Relaxed surfaces of Ho5Si2B8 (P4/mbm)

Miller indices refer to the conventional cell with roughly a = 7.2 Å, c = 8.0 Å. A slab's termination, or an adsorbate's site, needn't be the most stable one. Unless it was free, the lattice is the bulk crystal's, which may come from another functional.

A (001) slab with B14Ho8 beyond the crystal's formula (B30Ho18Si4), relaxed in r2SCAN:
52
Lattice="7.1944 0 0 0 7.1944 0 0 0 26.9651" pbc="T T F"
Ho 4.917 1.368 7.752
Ho 1.368 2.278 7.752
Ho 5.826 4.917 7.752
Ho 2.278 5.826 7.752
B 3.597 3.597 8.186
B 2.941 0.655 9.417
B 6.539 2.941 9.417
B 0.655 4.253 9.417
B 4.253 6.539 9.417
B 1.227 0.282 9.455
B 6.912 1.227 9.455
B 3.315 2.356 9.493
B 4.838 3.315 9.493
B 2.356 3.879 9.493
B 3.879 4.838 9.493
B 0.282 5.967 9.455
B 5.967 6.912 9.455
B 0 0 10.749
B 3.597 3.597 10.811
Ho 4.928 1.296 11.267
Ho 1.296 2.267 11.267
Ho 5.898 4.928 11.267
Ho 2.267 5.898 11.267
Ho 0 0 13.483
Si 2.771 0.833 13.483
Si 6.362 2.771 13.483
Ho 3.597 3.597 13.483
Si 0.833 4.423 13.483
Si 4.423 6.362 13.483
Ho 4.928 1.296 15.698
Ho 1.296 2.267 15.698
Ho 5.898 4.928 15.698
Ho 2.267 5.898 15.698
B 0 0 16.216
B 3.597 3.597 16.154
B 1.227 0.282 17.51
B 2.941 0.655 17.548
B 6.912 1.227 17.51
B 3.315 2.356 17.472
B 6.539 2.941 17.548
B 4.838 3.315 17.472
B 2.356 3.879 17.472
B 0.655 4.253 17.548
B 3.879 4.838 17.472
B 0.282 5.967 17.51
B 4.253 6.539 17.548
B 5.967 6.912 17.51
B 3.597 3.597 18.779
Ho 4.917 1.368 19.213
Ho 1.368 2.278 19.213
Ho 5.826 4.917 19.213
Ho 2.278 5.826 19.213

A (001) slab with B30Ho16 beyond the crystal's formula (B62Ho36Si8), relaxed in r2SCAN:
106
Lattice="7.1944 0 0 0 14.3888 0 0 0 26.9651" pbc="T T F"
Ho 4.949 1.357 7.748
Ho 1.356 2.252 7.746
Ho 2.272 5.824 7.747
Ho 4.922 8.565 7.747
Ho 5.839 12.136 7.746
Ho 2.245 13.032 7.748
Ho 5.83 4.923 7.751
Ho 1.365 9.465 7.751
B 0 0 8.176
B 3.601 3.594 8.177
B 3.594 10.795 8.177
B 2.94 0.656 9.44
B 6.547 2.942 9.427
B 0.662 4.254 9.427
B 4.255 6.539 9.398
B 2.939 7.85 9.398
B 6.532 10.135 9.427
B 0.647 11.447 9.427
B 4.255 13.732 9.44
B 1.239 0.281 9.48
B 6.911 1.238 9.482
B 3.313 2.356 9.489
B 4.838 3.31 9.488
B 2.359 3.877 9.486
B 3.879 4.836 9.48
B 0.283 5.964 9.454
B 5.969 6.911 9.453
B 1.226 7.478 9.453
B 6.911 8.425 9.454
B 3.315 9.553 9.48
B 4.836 10.511 9.486
B 2.356 11.079 9.488
B 3.882 12.033 9.489
B 0.283 13.151 9.482
B 5.955 14.108 9.48
B 0 7.194 10.747
B 0 0 10.798
B 3.602 3.598 10.804
B 3.593 10.791 10.804
Ho 4.894 1.303 11.279
Ho 1.309 2.283 11.283
Ho 5.912 4.908 11.261
Ho 2.266 5.902 11.261
Ho 4.928 8.487 11.261
Ho 1.282 9.481 11.261
Ho 5.885 12.106 11.283
Ho 2.3 13.086 11.279
Ho 0 0 13.492
Si 2.77 0.83 13.488
Si 6.363 2.769 13.494
Ho 3.597 3.597 13.483
Si 0.831 4.425 13.471
Si 4.424 6.364 13.477
Ho 0 7.194 13.473
Si 2.77 8.025 13.477
Si 6.363 9.964 13.471
Ho 3.597 10.792 13.483
Si 0.831 11.619 13.494
Si 4.424 13.558 13.488
Ho 4.928 1.293 15.705
Ho 1.282 2.286 15.704
Ho 5.885 4.911 15.682
Ho 2.3 5.892 15.686
Ho 4.894 8.497 15.686
Ho 1.309 9.478 15.682
Ho 5.912 12.102 15.704
Ho 2.266 13.096 15.705
B 0 0 16.218
B 3.593 3.597 16.161
B 0 7.194 16.167
B 3.602 10.792 16.161
B 1.226 0.284 17.512
B 6.911 1.23 17.511
B 3.315 2.358 17.486
B 6.532 2.94 17.538
B 4.836 3.317 17.48
B 2.356 3.885 17.477
B 0.647 4.253 17.538
B 3.882 4.839 17.476
B 0.283 5.956 17.483
B 4.255 6.538 17.525
B 5.955 6.913 17.485
B 1.239 7.475 17.485
B 2.94 7.851 17.525
B 6.911 8.432 17.483
B 3.313 9.55 17.476
B 6.547 10.136 17.538
B 4.838 10.504 17.477
B 2.359 11.072 17.48
B 0.662 11.449 17.538
B 3.879 12.03 17.486
B 0.283 13.159 17.511
B 5.969 14.105 17.512
B 2.939 0.656 17.567
B 4.255 13.733 17.567
B 3.594 3.601 18.788
B 0 7.194 18.789
B 3.601 10.788 18.788
Ho 4.922 1.371 19.218
Ho 1.365 2.271 19.214
Ho 5.839 4.942 19.22
Ho 2.245 5.837 19.217
Ho 4.949 8.552 19.217
Ho 1.356 9.447 19.22
Ho 5.83 12.118 19.214
Ho 2.272 13.018 19.218

A (001) slab with B16Ho8 beyond the crystal's formula (B32Ho18Si4), relaxed in r2SCAN:
54
Lattice="7.1944 0 0 0 7.1944 0 0 0 26.9651" pbc="T T F"
Ho 4.953 1.355 7.742
Ho 1.355 2.242 7.742
Ho 5.839 4.953 7.742
Ho 2.242 5.839 7.742
B 0 0 8.174
B 3.597 3.597 8.174
B 2.94 0.657 9.433
B 6.537 2.94 9.433
B 0.657 4.254 9.433
B 4.254 6.537 9.433
B 1.239 0.285 9.48
B 6.91 1.239 9.48
B 3.312 2.359 9.48
B 4.836 3.312 9.48
B 2.359 3.882 9.48
B 3.882 4.836 9.48
B 0.285 5.956 9.48
B 5.956 6.91 9.48
B 0 0 10.799
B 3.597 3.597 10.799
Ho 4.895 1.297 11.274
Ho 1.297 2.3 11.274
Ho 5.897 4.895 11.274
Ho 2.3 5.897 11.274
Ho 0 0 13.483
Si 2.769 0.829 13.483
Si 6.366 2.769 13.483
Ho 3.597 3.597 13.483
Si 0.829 4.426 13.483
Si 4.426 6.366 13.483
Ho 4.895 1.297 15.691
Ho 1.297 2.3 15.691
Ho 5.897 4.895 15.691
Ho 2.3 5.897 15.691
B 0 0 16.166
B 3.597 3.597 16.166
B 1.239 0.285 17.485
B 2.94 0.657 17.533
B 6.91 1.239 17.485
B 3.312 2.359 17.485
B 6.537 2.94 17.533
B 4.836 3.312 17.485
B 2.359 3.882 17.485
B 0.657 4.254 17.533
B 3.882 4.836 17.485
B 0.285 5.956 17.485
B 4.254 6.537 17.533
B 5.956 6.91 17.485
B 0 0 18.791
B 3.597 3.597 18.791
Ho 4.953 1.355 19.223
Ho 1.355 2.242 19.223
Ho 5.839 4.953 19.223
Ho 2.242 5.839 19.223

A (001) slab with B12Ho8 beyond the crystal's formula (B28Ho18Si4), relaxed in r2SCAN:
50
Lattice="7.1944 0 0 0 7.1944 0 0 0 26.9651" pbc="T T F"
Ho 4.918 1.321 7.753
Ho 1.321 2.276 7.753
Ho 5.873 4.918 7.753
Ho 2.276 5.873 7.753
B 2.943 0.655 9.398
B 6.54 2.943 9.398
B 0.655 4.252 9.398
B 4.252 6.54 9.398
B 1.23 0.278 9.457
B 6.916 1.23 9.457
B 3.319 2.368 9.457
B 4.827 3.319 9.457
B 2.368 3.875 9.457
B 3.875 4.827 9.457
B 0.278 5.965 9.457
B 5.965 6.916 9.457
B 0 0 10.744
B 3.597 3.597 10.744
Ho 4.918 1.32 11.245
Ho 1.32 2.277 11.245
Ho 5.874 4.918 11.245
Ho 2.277 5.874 11.245
Ho 0 0 13.483
Si 2.767 0.83 13.483
Si 6.364 2.767 13.483
Ho 3.597 3.597 13.483
Si 0.83 4.427 13.483
Si 4.427 6.364 13.483
Ho 4.918 1.32 15.72
Ho 1.32 2.277 15.72
Ho 5.874 4.918 15.72
Ho 2.277 5.874 15.72
B 0 0 16.221
B 3.597 3.597 16.221
B 1.23 0.278 17.508
B 6.916 1.23 17.508
B 3.319 2.368 17.508
B 4.827 3.319 17.508
B 2.368 3.875 17.508
B 3.875 4.827 17.508
B 0.278 5.965 17.508
B 5.965 6.916 17.508
B 2.943 0.655 17.568
B 6.54 2.943 17.568
B 0.655 4.252 17.568
B 4.252 6.54 17.568
Ho 4.918 1.321 19.213
Ho 1.321 2.276 19.213
Ho 5.873 4.918 19.213
Ho 2.276 5.873 19.213

A (001) slab with B26Ho16 beyond the crystal's formula (B58Ho36Si8), relaxed in r2SCAN:
102
Lattice="7.1944 0 0 0 14.3888 0 0 0 26.9651" pbc="T T F"
Ho 4.905 1.356 7.747
Ho 1.366 2.283 7.748
Ho 5.828 4.912 7.748
Ho 2.29 5.838 7.747
Ho 4.929 8.526 7.757
Ho 1.321 9.459 7.756
Ho 5.873 12.124 7.756
Ho 2.265 13.057 7.757
B 3.597 3.597 8.182
B 2.947 0.656 9.402
B 6.539 2.941 9.424
B 0.655 4.254 9.424
B 4.248 6.539 9.402
B 1.228 7.473 9.449
B 2.938 7.848 9.414
B 6.539 10.139 9.395
B 0.655 11.444 9.395
B 4.256 13.735 9.414
B 5.966 14.111 9.449
B 1.229 0.283 9.462
B 6.914 1.226 9.451
B 3.313 2.359 9.489
B 4.839 3.316 9.489
B 2.356 3.879 9.489
B 3.881 4.835 9.489
B 0.28 5.968 9.451
B 5.965 6.912 9.462
B 6.913 8.425 9.46
B 3.322 9.559 9.461
B 4.827 10.515 9.459
B 2.367 11.068 9.459
B 3.873 12.024 9.461
B 0.281 13.158 9.46
B 0 -0.001 10.746
B 0 7.196 10.746
B 3.597 10.792 10.744
B 3.597 3.597 10.805
Ho 4.91 8.505 11.248
Ho 1.32 9.472 11.249
Ho 5.874 12.111 11.249
Ho 2.284 13.078 11.248
Ho 4.937 1.306 11.27
Ho 1.293 2.267 11.268
Ho 5.901 4.927 11.268
Ho 2.257 5.889 11.27
Si 2.765 0.834 13.483
Si 6.363 2.769 13.483
Ho 3.597 3.597 13.483
Si 0.831 4.426 13.483
Si 4.43 6.36 13.483
Ho 0 7.208 13.483
Si 2.773 8.025 13.483
Si 6.36 9.965 13.483
Ho 3.597 10.792 13.483
Si 0.834 11.618 13.483
Si 4.421 13.558 13.483
Ho 0 14.375 13.483
Ho 4.937 1.306 15.695
Ho 1.293 2.267 15.698
Ho 5.901 4.927 15.698
Ho 2.257 5.889 15.695
Ho 4.91 8.505 15.717
Ho 1.32 9.472 15.716
Ho 5.874 12.111 15.716
Ho 2.284 13.078 15.717
B 0 -0.001 16.219
B 3.597 3.597 16.16
B 0 7.196 16.219
B 3.597 10.792 16.221
B 1.229 0.283 17.503
B 6.914 1.226 17.514
B 3.313 2.359 17.476
B 6.539 2.941 17.542
B 4.839 3.316 17.476
B 2.356 3.879 17.476
B 0.655 4.254 17.542
B 3.881 4.835 17.476
B 0.28 5.968 17.514
B 5.965 6.912 17.503
B 1.228 7.473 17.517
B 6.913 8.425 17.505
B 3.322 9.559 17.505
B 4.827 10.515 17.506
B 2.367 11.068 17.506
B 3.873 12.024 17.505
B 0.281 13.158 17.505
B 5.966 14.111 17.517
B 2.947 0.656 17.563
B 4.248 6.539 17.563
B 2.938 7.848 17.551
B 6.539 10.139 17.57
B 0.655 11.444 17.57
B 4.256 13.735 17.551
B 3.597 3.597 18.783
Ho 4.905 1.356 19.218
Ho 1.366 2.283 19.218
Ho 5.828 4.912 19.218
Ho 2.29 5.838 19.218
Ho 4.929 8.526 19.208
Ho 1.321 9.459 19.209
Ho 5.873 12.124 19.209
Ho 2.265 13.057 19.208

A (001) slab with Ho10Si4 beyond the crystal's formula (B16Ho20Si8), relaxed in r2SCAN:
44
Lattice="7.1944 0 0 0 7.1944 0 0 0 27.8044" pbc="T T F"
Ho 4.87 1.273 7.864
Ho 1.273 2.324 7.864
Ho 5.921 4.87 7.864
Ho 2.324 5.921 7.864
Si 2.754 0.844 9.836
Si 6.351 2.754 9.836
Si 0.844 4.441 9.836
Si 4.441 6.351 9.836
Ho 0 0 9.927
Ho 3.597 3.597 9.927
Ho 4.907 1.31 12.118
Ho 1.31 2.287 12.118
Ho 5.885 4.907 12.118
Ho 2.287 5.885 12.118
B 0 0 12.583
B 3.597 3.597 12.583
B 1.236 0.283 13.902
B 2.941 0.656 13.902
B 6.912 1.236 13.902
B 3.315 2.361 13.902
B 6.539 2.941 13.902
B 4.833 3.315 13.902
B 2.361 3.88 13.902
B 0.656 4.253 13.902
B 3.88 4.833 13.902
B 0.283 5.958 13.902
B 4.253 6.539 13.902
B 5.958 6.912 13.902
B 0 0 15.222
B 3.597 3.597 15.222
Ho 4.907 1.31 15.686
Ho 1.31 2.287 15.686
Ho 5.885 4.907 15.686
Ho 2.287 5.885 15.686
Ho 0 0 17.877
Ho 3.597 3.597 17.877
Si 2.754 0.844 17.969
Si 6.351 2.754 17.969
Si 0.844 4.441 17.969
Si 4.441 6.351 17.969
Ho 4.87 1.273 19.94
Ho 1.273 2.324 19.94
Ho 5.921 4.87 19.94
Ho 2.324 5.921 19.94
